Relaxed crystal structures

LaYO2(O2) (P21/m), relaxed in r2SCAN:
{"group": "P2_1/m", "cell": {"a": 7.246, "b": 4.232, "c": 5.79, "beta": 108.5}, "sites": [["La", "2e", 0.9257, 0.25, 0.2195], ["Y", "2e", 0.4307, 0.25, 0.2075], ["O", "2e", 0.6063, 0.25, 0.9544], ["O", "2e", 0.1209, 0.25, -0.0413], ["O", "4f", 0.7272, 0.0729, 0.5117]]}

LiY(CO3)2 (I-42d), relaxed in r2SCAN:
{"group": "I-42d", "cell": {"a": 8.027, "c": 6.411}, "sites": [["Y", "4a", 0, 0, 0], ["Li", "4b", 0, 0, 0.5], ["C", "8d", 0.3109, 0.25, 0.125], ["O", "8d", 0.1516, 0.25, 0.125], ["O", "16e", 0.1089, 0.1276, 0.7051]]}

Y(CO3)2 (C2/c), relaxed in r2SCAN:
{"group": "C2/c", "cell": {"a": 10.026, "b": 7.451, "c": 6.362, "beta": 123.97}, "sites": [["Y", "4e", 0, 0.815, 0.25], ["C", "8f", 0.2214, 0.4433, 0.6308], ["O", "8f", 0.1256, 0.3131, 0.5659], ["O", "8f", 0.1306, 0.0664, 0.184], ["O", "8f", 0.1745, 0.4098, 0.0066]]}
